Relaxed structures: P-4m2 AlInP2(100) [zincblende (110)] on Fm-3m ThO2(110)

1 cell of AlInP2(100) on 1 of ThO2(110), with [010] along [1-10]; the film is strained by −1.2% and −1.7% in the plane and +1.2% along its normal. The learned potential PET-MAD placed the film on the substrate, for up to three pairs of terminations. DFT then relaxed up to 6 Å on each side of the interface, with the rest of the substrate held and the rest of the film rigid, and the same atoms of each slab alone.

The interface (5 Al, 5 In, 20 O, 10 P and 10 Th atoms), relaxed in r2SCAN+rVV10:
50
Lattice="3.9524 0 0 0 5.5896 0 0 0 51.2" pbc="T T F"
O 0 1.472 6.598
O 0 4.104 6.601
Th 1.982 2.789 6.704
Th 0.002 5.585 8.375
O 1.979 1.411 8.5
O 1.977 4.168 8.501
O 3.951 1.395 10.475
Th 1.978 2.793 10.493
O 3.952 4.188 10.473
Th 0 0 12.444
O 1.976 1.397 12.444
O 1.976 4.192 12.444
O 0 1.397 14.42
Th 1.976 2.795 14.42
O 0 4.192 14.42
Th 0 0 16.396
O 1.976 1.397 16.396
O 1.976 4.192 16.396
O 0 1.397 18.372
Th 1.976 2.795 18.372
O 0 4.192 18.372
O 1.976 4.189 20.337
Th 0 5.587 20.337
O 1.976 1.399 20.358
O 0 4.154 22.238
Th 1.976 2.83 22.341
O 0 1.381 22.383
O 1.976 4.447 23.931
Th 0 5.537 24.219
O 1.976 1.421 24.652
Al 1.976 2.266 26.247
P 0 3.47 26.288
P 1.976 0.879 28.229
In 3.952 4.918 28.341
Al 1.976 2.094 30.286
P 0 3.388 30.325
P 1.976 0.863 32.333
In 3.951 4.898 32.333
Al 1.976 2.106 34.356
P 0.001 3.391 34.356
P 1.976 0.863 36.38
In 3.951 4.898 36.38
Al 1.976 2.106 38.402
P 0.001 3.391 38.403
P 1.979 0.888 40.442
In 0.002 4.92 40.388
P 0.007 3.418 42.44
Al 1.983 2.13 42.502
In 0.001 5.322 44.039
P 1.979 1.076 44.624

The strained slab of P-4m2 AlInP2(100) [zincblende (110)] alone (5 Al, 5 In and 10 P atoms), relaxed in r2SCAN+rVV10:
20
Lattice="3.9524 0 0 0 5.5896 0 0 0 32" pbc="T T F"
P 3.95 3.525 6.69
Al 1.972 2.498 7.383
In 0.003 4.894 8.852
P 1.978 0.849 9.034
Al 1.974 2.139 11.028
P 3.951 3.436 10.963
P 1.971 0.872 13.019
In 3.946 4.907 13.019
Al 1.971 2.115 15.042
P 3.948 3.4 15.042
P 1.971 0.872 17.066
In 3.946 4.907 17.065
Al 1.971 2.115 19.088
P 3.948 3.4 19.089
P 1.974 0.897 21.128
In 3.949 4.929 21.074
P 0.002 3.428 23.125
Al 1.978 2.139 23.188
In 3.948 5.331 24.725
P 1.974 1.085 25.31

The interface (5 Al, 5 In, 20 O, 10 P and 10 Th atoms), relaxed in r2SCAN+rVV10:
50
Lattice="3.9524 0 0 0 5.5896 0 0 0 51.84" pbc="T T F"
O 0 1.472 6.713
O 0 4.104 6.716
Th 1.982 2.789 6.819
Th 0.002 5.585 8.49
O 1.979 1.411 8.615
O 1.977 4.168 8.616
O 3.951 1.395 10.59
Th 1.978 2.793 10.609
O 3.952 4.188 10.588
Th 0 0 12.559
O 1.976 1.397 12.559
O 1.976 4.192 12.559
O 0 1.397 14.535
Th 1.976 2.795 14.535
O 0 4.192 14.535
Th 0 0 16.511
O 1.976 1.397 16.511
O 1.976 4.192 16.511
O 0 1.397 18.488
Th 1.976 2.795 18.488
O 0 4.192 18.488
Th 0 0.001 20.447
O 1.976 1.398 20.469
O 1.976 4.192 20.454
O 3.952 4.18 22.384
O 0 1.393 22.481
Th 1.976 2.828 22.473
O 1.975 4.399 24.134
Th 0 5.56 24.317
O 1.975 1.45 24.642
In 1.975 2.367 26.641
P 3.951 3.833 26.746
P 1.973 0.727 28.605
Al 3.949 5.013 28.75
In 1.971 2.221 30.667
P 3.947 3.773 30.751
P 1.971 0.749 32.734
Al 3.947 5.054 32.733
In 1.969 2.256 34.757
P 3.947 3.81 34.757
P 1.971 0.749 36.78
Al 3.947 5.054 36.779
In 1.969 2.256 38.803
P 3.947 3.81 38.803
Al 3.95 5.076 40.796
P 1.974 0.784 40.859
P 0.001 3.786 42.79
In 1.978 2.242 42.971
Al 3.946 5.433 44.443
P 1.971 0.868 45.135

The strained slab of P-4m2 AlInP2(100) [zincblende (110)] alone (5 Al, 5 In and 10 P atoms), relaxed in r2SCAN+rVV10:
20
Lattice="3.9524 0 0 0 5.5896 0 0 0 32" pbc="T T F"
P 3.941 4.007 6.676
In 1.965 2.651 7.248
Al 3.941 5.046 8.802
P 1.965 0.758 8.863
In 1.965 2.266 10.909
P 3.941 3.824 10.874
P 1.965 0.745 12.911
Al 3.94 5.049 12.911
In 1.963 2.251 14.934
P 3.94 3.806 14.934
P 1.965 0.745 16.958
Al 3.94 5.049 16.957
In 1.963 2.251 18.981
P 3.94 3.806 18.981
P 1.968 0.78 21.037
Al 3.943 5.071 20.973
P 3.947 3.782 22.968
In 1.971 2.237 23.148
Al 3.939 5.429 24.62
P 1.964 0.864 25.313
